Relaxed structures: P6/mmm YSi2(11-20) on P63/mmc BaAgSb(10-10)

5 cells of YSi2(11-20) on 3 of BaAgSb(10-10), with [1-102] along [1-21-3]; the film is strained by −0.2% and −4.2% in the plane and +1.8% along its normal. The learned potential PET-MAD placed the film on the substrate, for up to three pairs of terminations. DFT then relaxed up to 6 Å on each side of the interface, with the rest of the substrate held and the rest of the film rigid, and the same atoms of each slab alone.

The strained slab of P6/mmm YSi2(11-20) alone (60 Si and 30 Y atoms), relaxed in r2SCAN+rVV10:
90
Lattice="4.8441 9.2083 0 -9.6881 9.2083 0 0 0 24" pbc="T T F"
Si -1.944 4.161 6.881
Si 0.392 4.767 6.881
Si -2.913 7.845 6.881
Si -0.577 8.45 6.881
Si 3.869 9.686 6.881
Si -8.327 10.292 6.881
Si -3.881 11.528 6.881
Si -1.546 12.133 6.881
Si -4.85 15.211 6.881
Si -2.514 15.817 6.881
Y -4.651 5.385 7.095
Y 2.13 7.226 7.095
Y -5.62 9.068 7.095
Y 1.162 10.91 7.095
Y -6.589 12.752 7.095
Y -0.292 2.622 9
Si -3.016 3.851 8.965
Si 1.463 5.077 8.966
Y -1.261 6.306 9
Si -6.287 6.919 8.965
Si -3.985 7.534 8.966
Si 0.494 8.76 8.966
Si 2.797 9.376 8.966
Y -2.23 9.989 9
Si -7.256 10.602 8.966
Si -4.954 11.218 8.966
Si -0.474 12.444 8.966
Y -3.199 13.672 9.001
Si -5.922 14.901 8.966
Y -4.168 17.355 9
Si -1.9 4.152 11.003
Si 0.343 4.775 11
Y -4.653 5.385 11.028
Y 2.129 7.226 11.028
Si -2.869 7.836 11.003
Si -0.626 8.458 11
Y -5.622 9.068 11.028
Si 3.913 9.677 11.003
Si -8.377 10.3 11
Y 1.16 10.91 11.028
Si -3.838 11.519 11.003
Si -1.595 12.141 11
Y -6.591 12.751 11.028
Si -4.807 15.202 11.003
Si -2.564 15.825 11
Y -0.293 2.623 13.011
Si -3.043 3.849 13.016
Si 1.484 5.078 13.013
Y -1.262 6.306 13.011
Si -6.266 6.92 13.013
Si -4.012 7.532 13.016
Si 0.515 8.761 13.013
Si 2.77 9.373 13.016
Y -2.231 9.989 13.011
Si -7.235 10.603 13.013
Si -4.981 11.215 13.016
Si -0.453 12.445 13.013
Y -3.199 13.673 13.011
Si -5.95 14.899 13.016
Y -4.168 17.356 13.011
Y -4.654 5.384 15.05
Y 2.128 7.226 15.05
Y -5.622 9.067 15.05
Y 1.159 10.909 15.05
Y -6.591 12.751 15.05
Si -1.945 4.148 15.059
Si 0.384 4.78 15.058
Si -2.913 7.831 15.059
Si -0.584 8.464 15.058
Si 3.868 9.673 15.059
Si -8.335 10.305 15.058
Si -3.882 11.515 15.059
Si -1.553 12.147 15.058
Si -4.851 15.198 15.059
Si -2.522 15.83 15.058
Y -0.296 2.621 16.92
Y -1.264 6.305 16.92
Y -2.233 9.988 16.92
Y -3.202 13.671 16.92
Y -4.171 17.355 16.92
Si -3.005 3.86 17.159
Si 1.451 5.059 17.156
Si -6.3 6.901 17.156
Si -3.974 7.543 17.159
Si 0.482 8.742 17.156
Si 2.808 9.385 17.159
Si -7.269 10.584 17.156
Si -4.942 11.227 17.159
Si -0.487 12.425 17.156
Si -5.911 14.91 17.159
